Relaxed structures: YLuS3

Films of YLuS3 with (110) faces were cut to different thicknesses. Each has the bulk's composition, and bare surfaces. Indices refer to the conventional cell of the ordered crystal (Cmcm). The in-plane lattice was held at the bulk's, and all atoms relaxed.

YLuS3 (Cmcm), relaxed in r2SCAN+rVV10:
{"group": "Cmcm", "cell": {"a": 3.76, "b": 12.348, "c": 9.366}, "sites": [["Lu", "4a", 0, 0, 0], ["S", "4c", 0, 0.0928, 0.25], ["S", "8f", 0, 0.3561, 0.0681], ["Y", "4c", 0, 0.2511, 0.75]]}

The (110) surface of YLuS3 (Cmcm), 3.6 Å film, relaxed in HSE06:
10
Lattice="9.3944 0 0 0 6.4947 0 0 0 15.5349" pbc="T T F"
S 4.755 5.378 6.524
S 9.337 5.378 6.524
S 2.349 1.624 6.732
Y 2.349 4.049 7.622
Lu 0 1.103 7.767
Lu 4.697 1.103 7.767
Y 7.046 4.652 7.913
S 7.046 0.582 8.802
S 0.058 3.323 9.011
S 4.639 3.323 9.011

The (110) surface of YLuS3 (Cmcm), 3.6 Å film, relaxed in PBEsol:
10
Lattice="9.2812 0 0 0 6.4038 0 0 0 15.5349" pbc="T T F"
S 4.705 5.293 6.52
S 9.217 5.293 6.52
S 2.32 1.585 6.727
Y 2.32 4.001 7.624
Lu 0 1.088 7.767
Lu 4.641 1.088 7.767
Y 6.961 4.578 7.911
S 6.961 0.59 8.808
S 0.064 3.286 9.015
S 4.577 3.286 9.015

The (110) surface of YLuS3 (Cmcm), 3.6 Å film, relaxed in r2SCAN:
10
Lattice="9.4044 0 0 0 6.4808 0 0 0 15.5349" pbc="T T F"
S 4.766 5.371 6.514
S 9.341 5.371 6.514
S 2.351 1.61 6.747
Y 2.351 4.044 7.63
Lu 0 1.101 7.767
Lu 4.702 1.101 7.767
Y 7.053 4.638 7.905
S 7.053 0.591 8.788
S 0.063 3.311 9.021
S 4.639 3.311 9.021

The (110) surface of YLuS3 (Cmcm), 3.6 Å film, relaxed in r2SCAN+rVV10:
10
Lattice="9.3642 0 0 0 6.4536 0 0 0 15.5349" pbc="T T F"
S 4.746 5.343 6.507
S 9.3 5.343 6.507
S 2.341 1.604 6.737
Y 2.341 4.04 7.621
Lu 0 1.096 7.767
Lu 4.682 1.096 7.767
Y 7.023 4.606 7.914
S 7.023 0.588 8.798
S 0.064 3.302 9.028
S 4.618 3.302 9.028

The (110) surface of YLuS3 (Cmcm), 7.1 Å film, relaxed in HSE06:
20
Lattice="9.3944 0 0 0 6.4947 0 0 0 19.1047" pbc="T T F"
S 0.205 5.317 6.44
S 4.492 5.317 6.44
S 2.349 1.912 6.872
Y 7.046 4.61 7.217
Lu 0.155 0.928 7.892
Lu 4.542 0.928 7.892
Y 2.349 4.221 7.993
S 7.046 0.275 8.54
S 5.306 3.299 8.871
S 8.786 3.299 8.871
S 0.609 0.01 10.233
S 4.088 0.01 10.233
S 2.349 3.034 10.565
Y 7.046 5.583 11.112
Lu 4.852 2.381 11.212
Lu 9.239 2.381 11.212
Y 2.349 5.194 11.888
S 7.046 1.397 12.233
S 4.902 4.487 12.664
S 9.189 4.487 12.664

The (110) surface of YLuS3 (Cmcm), 7.1 Å film, relaxed in PBEsol:
20
Lattice="9.2812 0 0 0 6.4038 0 0 0 19.1047" pbc="T T F"
S 0.221 5.302 6.513
S 4.42 5.302 6.513
S 2.32 2.059 6.947
Y 6.961 4.615 7.221
Lu 0.166 1.015 7.895
Lu 4.474 1.015 7.895
Y 2.32 4.337 8.2
S 6.961 0.39 8.498
S 5.284 3.353 8.975
S 8.638 3.353 8.975
S 0.643 6.313 10.13
S 3.997 6.313 10.13
S 2.32 2.872 10.607
Y 6.961 5.33 10.905
Lu 4.807 2.247 11.209
Lu 9.115 2.247 11.209
Y 2.32 5.051 11.884
S 6.961 1.204 12.158
S 4.862 4.364 12.591
S 9.06 4.364 12.591

The (110) surface of YLuS3 (Cmcm), 7.1 Å film, relaxed in r2SCAN:
20
Lattice="9.4044 0 0 0 6.4808 0 0 0 19.1047" pbc="T T F"
S 0.217 5.33 6.453
S 4.485 5.33 6.453
S 2.351 1.958 6.922
Y 7.053 4.61 7.202
Lu 0.152 0.956 7.889
Lu 4.55 0.956 7.889
Y 2.351 4.277 8.061
S 7.053 0.31 8.495
S 5.329 3.318 8.913
S 8.777 3.318 8.913
S 0.627 6.465 10.191
S 4.075 6.465 10.191
S 2.351 2.992 10.61
Y 7.053 5.505 11.044
Lu 4.855 2.345 11.216
Lu 9.252 2.345 11.216
Y 2.351 5.172 11.902
S 7.053 1.344 12.182
S 4.919 4.453 12.652
S 9.187 4.453 12.652

The (110) surface of YLuS3 (Cmcm), 7.1 Å film, relaxed in r2SCAN+rVV10:
20
Lattice="9.3642 0 0 0 6.4536 0 0 0 19.1047" pbc="T T F"
S 0.222 5.328 6.468
S 4.46 5.328 6.468
S 2.341 2.014 6.941
Y 7.023 4.611 7.2
Lu 0.155 0.99 7.883
Lu 4.527 0.99 7.883
Y 2.341 4.325 8.128
S 7.023 0.345 8.481
S 5.32 3.339 8.951
S 8.727 3.339 8.951
S 0.638 6.402 10.154
S 4.044 6.402 10.154
S 2.341 2.943 10.624
Y 7.023 5.417 10.976
Lu 4.837 2.298 11.222
Lu 9.209 2.298 11.222
Y 2.341 5.13 11.904
S 7.023 1.274 12.164
S 4.904 4.414 12.637
S 9.142 4.414 12.637

The (110) surface of YLuS3 (Cmcm), 10.7 Å film, relaxed in HSE06:
30
Lattice="9.3944 0 0 0 6.4947 0 0 0 22.6745" pbc="T T F"
S 0.217 5.362 6.459
S 4.481 5.362 6.459
S 2.349 2.104 6.973
Y 7.046 4.613 7.122
Lu 0.155 1.028 7.832
Lu 4.542 1.028 7.832
Y 2.349 4.413 8.209
S 7.046 0.368 8.312
S 5.354 3.368 8.991
S 8.737 3.368 8.991
S 0.633 6.419 10.083
S 4.064 6.419 10.083
Y 7.046 5.297 10.595
S 2.349 3.297 10.753
Lu 0 2.206 11.337
Lu 4.697 2.206 11.337
S 7.046 1.115 11.921
Y 2.349 5.61 12.08
S 5.33 4.488 12.592
S 8.761 4.488 12.592
S 0.657 1.044 13.683
S 4.04 1.044 13.683
S 2.349 4.044 14.363
Y 7.046 6.494 14.465
Lu 4.852 3.384 14.843
Lu 9.239 3.384 14.843
Y 2.349 6.293 15.553
S 7.046 2.308 15.702
S 4.914 5.544 16.216
S 9.178 5.544 16.216

The (110) surface of YLuS3 (Cmcm), 10.7 Å film, relaxed in PBEsol:
30
Lattice="9.2812 0 0 0 6.4038 0 0 0 22.6745" pbc="T T F"
S 0.228 5.303 6.515
S 4.413 5.303 6.515
S 2.32 2.111 7.013
Y 6.961 4.57 7.145
Lu 0.16 1.041 7.871
Lu 4.481 1.041 7.871
S 6.961 0.411 8.334
Y 2.32 4.398 8.294
S 5.288 3.352 9.026
S 8.634 3.352 9.026
S 0.628 6.317 10.088
S 4.013 6.317 10.088
Y 6.961 5.216 10.571
S 2.32 3.236 10.781
Lu 0 2.175 11.337
Lu 4.641 2.175 11.337
S 6.961 1.114 11.893
Y 2.32 5.538 12.104
S 5.268 4.437 12.587
S 8.653 4.437 12.587
S 0.647 0.998 13.648
S 3.993 0.998 13.648
S 2.32 3.94 14.341
Y 6.961 6.356 14.38
Lu 4.8 3.309 14.803
Lu 9.122 3.309 14.803
Y 2.32 6.184 15.53
S 6.961 2.239 15.661
S 4.868 5.451 16.16
S 9.054 5.451 16.16

The (110) surface of YLuS3 (Cmcm), 10.7 Å film, relaxed in r2SCAN:
30
Lattice="9.4044 0 0 0 6.4808 0 0 0 22.6745" pbc="T T F"
S 0.226 5.353 6.457
S 4.476 5.353 6.457
S 2.351 2.083 6.999
Y 7.053 4.59 7.106
Lu 0.152 1.021 7.838
Lu 4.55 1.021 7.838
Y 2.351 4.406 8.22
S 7.053 0.368 8.288
S 5.36 3.352 8.997
S 8.747 3.352 8.997
S 0.637 6.411 10.08
S 4.065 6.411 10.08
Y 7.053 5.28 10.584
S 2.351 3.278 10.775
Lu 0 2.201 11.337
Lu 4.702 2.201 11.337
S 7.053 1.124 11.9
Y 2.351 5.603 12.091
S 5.339 4.472 12.594
S 8.767 4.472 12.594
S 0.657 1.05 13.677
S 4.045 1.05 13.677
S 2.351 4.034 14.386
Y 7.053 6.477 14.454
Lu 4.854 3.382 14.837
Lu 9.253 3.382 14.837
Y 2.351 6.293 15.568
S 7.053 2.32 15.676
S 4.928 5.53 16.218
S 9.179 5.53 16.218

The (110) surface of YLuS3 (Cmcm), 10.7 Å film, relaxed in r2SCAN+rVV10:
30
Lattice="9.3642 0 0 0 6.4536 0 0 0 22.6745" pbc="T T F"
S 0.23 5.337 6.466
S 4.452 5.337 6.466
S 2.341 2.094 7.004
Y 7.023 4.578 7.108
Lu 0.153 1.03 7.843
Lu 4.529 1.03 7.843
Y 2.341 4.409 8.248
S 7.023 0.382 8.295
S 5.335 3.352 9.008
S 8.711 3.352 9.008
S 0.635 6.38 10.079
S 4.047 6.38 10.079
Y 7.023 5.255 10.575
S 2.341 3.26 10.782
Lu 0 2.192 11.337
Lu 4.682 2.192 11.337
S 7.023 1.124 11.892
Y 2.341 5.582 12.099
S 5.318 4.458 12.595
S 8.729 4.458 12.595
S 0.653 1.032 13.667
S 4.029 1.032 13.667
S 2.341 4.002 14.379
Y 7.023 6.428 14.426
Lu 4.835 3.354 14.831
Lu 9.211 3.354 14.831
Y 2.341 6.259 15.566
S 7.023 2.29 15.67
S 4.912 5.501 16.209
S 9.135 5.501 16.209

The (110) surface of YLuS3 (Cmcm), 14.3 Å film, relaxed in HSE06:
40
Lattice="9.3944 0 0 0 6.4947 0 0 0 26.2443" pbc="T T F"
S 0.224 5.374 6.436
S 4.473 5.374 6.436
S 2.349 2.129 6.981
Y 7.046 4.628 7.071
Lu 0.157 1.032 7.816
Lu 4.541 1.032 7.816
Y 2.349 4.441 8.221
S 7.046 0.372 8.267
S 5.355 3.39 8.965
S 8.736 3.39 8.965
S 0.638 6.434 10.068
S 4.059 6.434 10.068
Y 7.046 5.251 10.532
S 2.349 3.339 10.777
Lu 0.011 2.242 11.307
Lu 4.687 2.242 11.307
S 7.046 1.133 11.748
Y 2.349 5.663 12.13
S 5.341 4.475 12.619
S 8.75 4.475 12.619
S 0.644 1.04 13.626
S 4.053 1.04 13.626
Y 7.046 6.347 14.114
S 2.349 4.382 14.496
Lu 4.708 3.273 14.938
Lu 9.384 3.273 14.938
S 7.046 2.176 15.468
Y 2.349 0.264 15.713
S 5.336 5.575 16.176
S 8.756 5.575 16.176
S 0.658 2.125 17.279
S 4.039 2.125 17.279
Y 7.046 1.074 18.024
S 2.349 5.143 17.977
Lu 4.854 4.483 18.429
Lu 9.238 4.483 18.429
Y 2.349 0.887 19.173
S 7.046 3.386 19.263
S 4.922 0.141 19.808
S 9.17 0.141 19.808

The (110) surface of YLuS3 (Cmcm), 14.3 Å film, relaxed in PBEsol:
40
Lattice="9.2812 0 0 0 6.4038 0 0 0 26.2443" pbc="T T F"
S 0.236 5.306 6.51
S 4.405 5.306 6.51
S 2.32 2.125 7.034
Y 6.961 4.575 7.118
Lu 0.161 1.039 7.873
Lu 4.48 1.039 7.873
S 6.961 0.407 8.31
Y 2.32 4.414 8.314
S 5.287 3.364 9.015
S 8.635 3.364 9.015
S 0.632 6.331 10.094
S 4.009 6.331 10.094
Y 6.961 5.176 10.536
S 2.32 3.274 10.817
Lu 0.011 2.209 11.328
Lu 4.629 2.209 11.328
S 6.961 1.137 11.743
Y 2.32 5.584 12.162
S 5.268 4.423 12.623
S 8.654 4.423 12.623
S 0.627 1.014 13.621
S 4.013 1.014 13.621
Y 6.961 6.258 14.083
S 2.32 4.301 14.501
Lu 4.652 3.229 14.916
Lu 9.27 3.229 14.916
S 6.961 2.163 15.427
Y 2.32 0.262 15.708
S 5.272 5.511 16.151
S 8.65 5.511 16.151
S 0.646 2.074 17.229
S 3.994 2.074 17.229
Y 6.961 1.024 17.931
S 2.32 5.031 17.934
Lu 4.801 4.399 18.371
Lu 9.121 4.399 18.371
Y 2.32 0.863 19.126
S 6.961 3.313 19.21
S 4.876 0.132 19.734
S 9.046 0.132 19.734

The (110) surface of YLuS3 (Cmcm), 14.3 Å film, relaxed in r2SCAN:
40
Lattice="9.4044 0 0 0 6.4808 0 0 0 26.2443" pbc="T T F"
S 0.233 5.363 6.434
S 4.469 5.363 6.434
S 2.351 2.105 7.004
Y 7.053 4.604 7.058
Lu 0.153 1.024 7.822
Lu 4.549 1.024 7.822
S 7.053 0.371 8.246
Y 2.351 4.431 8.228
S 5.36 3.371 8.97
S 8.747 3.371 8.97
S 0.641 6.424 10.066
S 4.061 6.424 10.066
Y 7.053 5.233 10.524
S 2.351 3.314 10.794
Lu 0.011 2.234 11.308
Lu 4.691 2.234 11.308
S 7.053 1.141 11.733
Y 2.351 5.647 12.138
S 5.347 4.456 12.621
S 8.759 4.456 12.621
S 0.645 1.047 13.624
S 4.057 1.047 13.624
Y 7.053 6.337 14.106
S 2.351 4.362 14.511
Lu 4.713 3.269 14.936
Lu 9.393 3.269 14.936
S 7.053 2.189 15.451
Y 2.351 0.27 15.72
S 5.344 5.56 16.179
S 8.763 5.56 16.179
S 0.658 2.132 17.274
S 4.044 2.132 17.274
Y 7.053 1.072 18.017
S 2.351 5.132 17.998
Lu 4.856 4.479 18.422
Lu 9.251 4.479 18.422
Y 2.351 0.899 19.187
S 7.053 3.398 19.241
S 4.935 0.14 19.81
S 9.171 0.14 19.81

The (110) surface of YLuS3 (Cmcm), 14.3 Å film, relaxed in r2SCAN+rVV10:
40
Lattice="9.3642 0 0 0 6.4536 0 0 0 26.2443" pbc="T T F"
S 0.237 5.342 6.448
S 4.445 5.342 6.448
S 2.341 2.11 7.012
Y 7.023 4.586 7.066
Lu 0.155 1.029 7.832
Lu 4.527 1.029 7.832
S 7.023 0.381 8.258
Y 2.341 4.428 8.257
S 5.335 3.366 8.984
S 8.712 3.366 8.984
S 0.639 6.391 10.071
S 4.043 6.391 10.071
Y 7.023 5.212 10.523
S 2.341 3.294 10.805
Lu 0.011 2.224 11.314
Lu 4.671 2.224 11.314
S 7.023 1.143 11.733
Y 2.341 5.623 12.147
S 5.321 4.443 12.621
S 8.725 4.443 12.621
S 0.639 1.037 13.623
S 4.043 1.037 13.623
Y 7.023 6.31 14.097
S 2.341 4.337 14.511
Lu 4.694 3.256 14.93
Lu 9.353 3.256 14.93
S 7.023 2.186 15.439
Y 2.341 0.268 15.721
S 5.321 5.543 16.174
S 8.725 5.543 16.174
S 0.653 2.114 17.26
S 4.03 2.114 17.26
Y 7.023 1.052 17.987
S 2.341 5.099 17.986
Lu 4.837 4.451 18.412
Lu 9.209 4.451 18.412
Y 2.341 0.894 19.178
S 7.023 3.37 19.232
S 4.919 0.138 19.796
S 9.127 0.138 19.796
